Relaxed surfaces of SmNiPdP2 (I-4m2)

Miller indices refer to the conventional cell with roughly a = 4.0 Å, c = 9.6 Å. A slab's termination, or an adsorbate's site, needn't be the most stable one. Unless it was free, the lattice is the bulk crystal's, which may come from another functional.

A (103) slab (3 Ni, 6 P, 3 Pd and 3 Sm atoms), relaxed in RPBE with the first 8 atoms held:
15
Lattice="4.0712 0 0 -2.0356 7.8318 0 0 0 21.8324" pbc="T T F"
P 0 6.839 6.817
Ni 2.036 1.555 6.903
P 0 2.485 7.186
Sm 2.036 4.718 7.169
Pd 0 0.006 7.624
Ni 0 6.192 9.029
P 0 3.793 9.292
Sm 2.036 1.483 9.666
P 2.036 7.004 10.019
Pd 2.036 4.54 10.273
Ni 0 3.099 11.799
P 0.001 0.493 11.979
Sm 0 6.076 12.159
Pd 2.036 1.495 12.59
P 2.036 3.944 12.639

A (103) slab (3 Ni, 6 P, 3 Pd and 3 Sm atoms), relaxed in RPBE with the first 8 atoms held:
15
Lattice="4.0712 0 0 -2.0356 7.8318 0 0 0 21.8324" pbc="T T F"
Pd 2.036 1.509 6.736
P 2.036 3.955 6.682
Sm 0 6.091 7.146
P 0.001 0.503 7.341
Ni 0 3.111 7.525
Pd 2.036 4.605 9.029
P 2.036 7.005 9.292
Sm 2.036 1.483 9.666
P 0 3.81 10.035
Ni 0 6.253 10.097
Sm 2.037 5.049 12.065
Pd 0 0.416 12.199
P -0.001 2.837 12.222
P 0 7.097 12.278
Ni 2.035 2.026 12.48

A (103) slab with C added as an adsorbate (1 C, 6 Ni, 12 P, 6 Pd and 6 Sm atoms), relaxed in RPBE with the first 16 atoms held:
31
Lattice="2.0356 7.8318 0 -8.1424 0 0 0 0 21.8324" pbc="T T F"
P -4.071 6.839 6.817
P 0 6.839 6.817
Ni -6.107 1.555 6.903
Ni -2.036 1.555 6.903
P -4.071 2.485 7.186
P 0 2.485 7.186
Sm -6.106 4.718 7.169
Sm -2.035 4.718 7.169
Pd -4.071 0.006 7.624
Pd 0 0.006 7.624
Ni -4.071 6.192 9.029
Ni 0 6.192 9.029
P -4.071 3.793 9.292
P 0 3.793 9.292
Sm -6.107 1.483 9.666
Sm -2.036 1.483 9.666
P -6.128 7.022 10.009
P -2.053 6.999 9.989
Pd -6.098 4.557 10.291
Pd -2.014 4.48 10.37
Ni 0.095 3.085 11.572
P -0.014 0.553 11.947
Ni -4.033 3.268 11.87
P -4.085 0.462 11.963
Sm -4.14 6.214 12.134
Sm -0.054 6.089 12.159
C -2.556 4.415 12.515
Pd -2.077 1.492 12.599
Pd -6.07 1.572 12.561
P -6.092 3.974 12.661
P -1.29 3.605 13.361

A (103) slab with C added as an adsorbate (1 C, 6 Ni, 12 P, 6 Pd and 6 Sm atoms), relaxed in RPBE with the first 16 atoms held:
31
Lattice="2.0356 7.8318 0 -8.1424 0 0 0 0 21.8324" pbc="T T F"
P -4.071 6.839 6.817
P 0 6.839 6.817
Ni -6.107 1.555 6.903
Ni -2.036 1.555 6.903
P -4.071 2.485 7.186
P 0 2.485 7.186
Sm -6.106 4.718 7.169
Sm -2.035 4.718 7.169
Pd -4.071 0.006 7.624
Pd 0 0.006 7.624
Ni -4.071 6.192 9.029
Ni 0 6.192 9.029
P -4.071 3.793 9.292
P 0 3.793 9.292
Sm -6.107 1.483 9.666
Sm -2.036 1.483 9.666
P -6.08 7.064 9.939
P -2 6.953 9.991
Pd -6.088 4.635 10.287
Pd -2.047 4.506 10.412
Ni -4.345 2.932 11.432
P -4.079 0.64 11.846
Sm -4.048 6.067 12.233
Sm 0.277 6.357 12.235
P -6.031 3.924 12.622
Pd -6.198 1.372 12.716
Pd -2.28 1.97 12.741
P -1.764 4.348 12.828
Ni 0.079 3.212 13.025
C -5.701 7.653 13.004
P -0.331 1.146 13.772

A (103) slab with C added as an adsorbate (1 C, 6 Ni, 12 P, 6 Pd and 6 Sm atoms), relaxed in RPBE with the first 16 atoms held:
31
Lattice="2.0356 7.8318 0 -8.1424 0 0 0 0 21.8324" pbc="T T F"
P -4.071 6.839 6.817
P 0 6.839 6.817
Ni -6.107 1.555 6.903
Ni -2.036 1.555 6.903
P -4.071 2.485 7.186
P 0 2.485 7.186
Sm -6.106 4.718 7.169
Sm -2.035 4.718 7.169
Pd -4.071 0.006 7.624
Pd 0 0.006 7.624
Ni -4.071 6.192 9.029
Ni 0 6.192 9.029
P -4.071 3.793 9.292
P 0 3.793 9.292
Sm -6.107 1.483 9.666
Sm -2.036 1.483 9.666
P -6.098 6.992 10.002
P -2.011 7.033 10.01
Pd -2.051 4.559 10.281
Pd -6.13 4.481 10.38
Ni -0.092 3.148 11.594
Ni -4.083 3.176 11.872
P -4.035 0.526 11.999
P -0.005 0.458 11.976
Sm 0.014 6.112 12.149
Sm -4.002 6.193 12.133
C -5.533 4.311 12.489
Pd -6.111 1.517 12.584
Pd -2.006 1.551 12.571
P -2.054 3.955 12.65
P -6.853 3.651 13.381

A (103) slab (6 Ni, 12 P, 6 Pd and 6 Sm atoms), relaxed in RPBE with the first 16 atoms held:
30
Lattice="2.0356 7.8318 0 -8.1424 0 0 0 0 21.8324" pbc="T T F"
P -4.071 6.839 6.817
P 0 6.839 6.817
Ni -6.107 1.555 6.903
Ni -2.036 1.555 6.903
P -4.071 2.485 7.186
P 0 2.485 7.186
Sm -6.106 4.718 7.169
Sm -2.035 4.718 7.169
Pd -4.071 0.006 7.624
Pd 0 0.006 7.624
Ni -4.071 6.192 9.029
Ni 0 6.192 9.029
P -4.071 3.793 9.292
P 0 3.793 9.292
Sm -6.107 1.483 9.666
Sm -2.036 1.483 9.666
P -6.107 7.002 10.019
P -2.036 7.004 10.02
Pd -6.107 4.537 10.278
Pd -2.036 4.538 10.278
Ni -4.073 3.107 11.801
Ni -0.002 3.112 11.792
P -4.074 0.495 11.978
P -0.003 0.49 11.977
Sm -4.071 6.082 12.157
Sm -0.001 6.082 12.157
Pd -6.112 1.5 12.589
Pd -2.036 1.5 12.589
P -6.108 3.949 12.648
P -2.038 3.949 12.648

A (103) slab with CH3 added as an adsorbate (1 C, 3 H, 6 Ni, 12 P, 6 Pd and 6 Sm atoms), relaxed in RPBE with the first 16 atoms held:
34
Lattice="2.0356 7.8318 0 -8.1424 0 0 0 0 21.8324" pbc="T T F"
P -4.071 6.839 6.817
P 0 6.839 6.817
Ni -6.107 1.555 6.903
Ni -2.036 1.555 6.903
P -4.071 2.485 7.186
P 0 2.485 7.186
Sm -6.106 4.718 7.169
Sm -2.035 4.718 7.169
Pd -4.071 0.006 7.624
Pd 0 0.006 7.624
Ni -4.071 6.192 9.029
Ni 0 6.192 9.029
P -4.071 3.793 9.292
P 0 3.793 9.292
Sm -6.107 1.483 9.666
Sm -2.036 1.483 9.666
P -6.105 6.978 9.99
P -2.032 7.043 9.975
Pd -6.136 4.559 10.308
Pd -1.995 4.586 10.297
Ni -0.036 3.116 11.603
P -0.019 0.538 11.865
Sm -4.011 6.167 12.133
Sm -0.059 6.115 12.179
P -2.094 3.963 12.649
Pd -1.981 1.506 12.691
Pd -6.224 1.556 12.692
P -6.065 4.021 12.68
Ni -4.088 3.029 12.859
P -4.11 0.682 13.376
C -4.117 0.544 15.27
H -5.029 0.031 15.608
H -1.21 7.8 15.612
H -4.083 1.539 15.732

A (103) slab with CH3 added as an adsorbate (1 C, 3 H, 6 Ni, 12 P, 6 Pd and 6 Sm atoms), relaxed in RPBE with the first 16 atoms held:
34
Lattice="2.0356 7.8318 0 -8.1424 0 0 0 0 21.8324" pbc="T T F"
P -4.071 6.839 6.817
P 0 6.839 6.817
Ni -6.107 1.555 6.903
Ni -2.036 1.555 6.903
P -4.071 2.485 7.186
P 0 2.485 7.186
Sm -6.106 4.718 7.169
Sm -2.035 4.718 7.169
Pd -4.071 0.006 7.624
Pd 0 0.006 7.624
Ni -4.071 6.192 9.029
Ni 0 6.192 9.029
P -4.071 3.793 9.292
P 0 3.793 9.292
Sm -6.107 1.483 9.666
Sm -2.036 1.483 9.666
P -6.093 6.985 9.958
P -2.026 7.066 9.975
Pd -2.008 4.551 10.274
Pd -6.153 4.597 10.376
Ni 0.022 3.102 11.604
P 0.016 0.415 11.886
Sm -3.935 6.105 12.094
Sm -0.13 6.148 12.132
P -2.033 3.915 12.65
Pd -6.178 1.417 12.656
Pd -1.897 1.462 12.663
P -6.032 3.824 12.685
P -4.031 0.529 12.818
Ni -4.024 2.903 12.788
C -6.546 4.686 14.327
H -6.17 5.72 14.427
H 0.503 4.672 14.483
H -6.11 4.104 15.149

A (103) slab with C added as an adsorbate (1 C, 6 Ni, 12 P, 6 Pd and 6 Sm atoms), relaxed in RPBE with the first 16 atoms held:
31
Lattice="2.0356 7.8318 0 -8.1424 0 0 0 0 21.8324" pbc="T T F"
P -4.071 6.839 6.817
P 0 6.839 6.817
Ni -6.107 1.555 6.903
Ni -2.036 1.555 6.903
P -4.071 2.485 7.186
P 0 2.485 7.186
Sm -6.106 4.718 7.169
Sm -2.035 4.718 7.169
Pd -4.071 0.006 7.624
Pd 0 0.006 7.624
Ni -4.071 6.192 9.029
Ni 0 6.192 9.029
P -4.071 3.793 9.292
P 0 3.793 9.292
Sm -6.107 1.483 9.666
Sm -2.036 1.483 9.666
P -6.087 6.971 9.995
P -2.022 7.056 9.965
Pd -2.01 4.621 10.286
Pd -6.122 4.53 10.371
Ni -0.243 2.925 11.463
P 0.006 0.629 11.865
Sm 0.032 6.038 12.212
Sm -3.923 6.283 12.176
P -1.995 3.92 12.607
Pd -6.228 1.832 12.653
Pd -2.099 1.375 12.763
P -5.905 4.256 12.786
Ni -4.018 3.111 12.935
C -4.317 1.299 13.229
P -1.667 7.706 13.938

A (103) slab with C added as an adsorbate (1 C, 6 Ni, 12 P, 6 Pd and 6 Sm atoms), relaxed in RPBE with the first 16 atoms held:
31
Lattice="2.0356 7.8318 0 -8.1424 0 0 0 0 21.8324" pbc="T T F"
Pd -6.106 1.509 6.736
Pd -2.035 1.509 6.736
P -6.106 3.955 6.682
P -2.035 3.955 6.682
Sm -4.071 6.091 7.146
Sm 0 6.091 7.146
P -4.07 0.503 7.341
P 0.001 0.503 7.341
Ni -4.071 3.111 7.525
Ni 0 3.111 7.525
Pd -6.107 4.605 9.029
Pd -2.036 4.605 9.029
P -6.107 7.005 9.292
P -2.036 7.005 9.292
Sm -6.107 1.483 9.666
Sm -2.036 1.483 9.666
P -4.074 3.697 9.98
P 0.017 3.807 9.992
Ni -4.089 6.26 10.17
Ni 0.047 6.272 10.212
Pd 1.967 7.746 11.619
P -0.074 2.533 11.929
Sm -2.007 4.839 12.093
Sm -5.937 4.587 12.183
P -4.049 6.906 12.369
P -0.112 6.901 12.46
Ni -6.437 1.483 12.637
Ni -1.863 1.565 12.691
Pd -4.156 0.32 12.821
C -4.928 2.265 13.176
P -3.41 2.83 13.675

A (103) slab (6 Ni, 12 P, 6 Pd and 6 Sm atoms), relaxed in RPBE with the first 16 atoms held:
30
Lattice="2.0356 7.8318 0 -8.1424 0 0 0 0 21.8324" pbc="T T F"
P -4.071 6.839 6.817
P 0 6.839 6.817
Ni -6.107 1.555 6.903
Ni -2.036 1.555 6.903
P -4.071 2.485 7.186
P 0 2.485 7.186
Sm -6.106 4.718 7.169
Sm -2.035 4.718 7.169
Pd -4.071 0.006 7.624
Pd 0 0.006 7.624
Ni -4.071 6.192 9.029
Ni 0 6.192 9.029
P -4.071 3.793 9.292
P 0 3.793 9.292
Sm -6.107 1.483 9.666
Sm -2.036 1.483 9.666
P -6.103 6.97 9.969
P -2.033 7.097 10.057
Pd -6.13 4.542 10.278
Pd -2.012 4.591 10.27
Ni -0.012 3.195 11.618
P -0.004 0.246 11.986
Sm -4.048 6.017 12.152
Sm -0.035 6.029 12.194
P -4.079 0.518 12.393
Ni -4.078 2.847 12.532
Pd -6.268 1.437 12.6
Pd -1.888 1.428 12.612
P -6.061 3.882 12.632
P -2.092 3.866 12.618
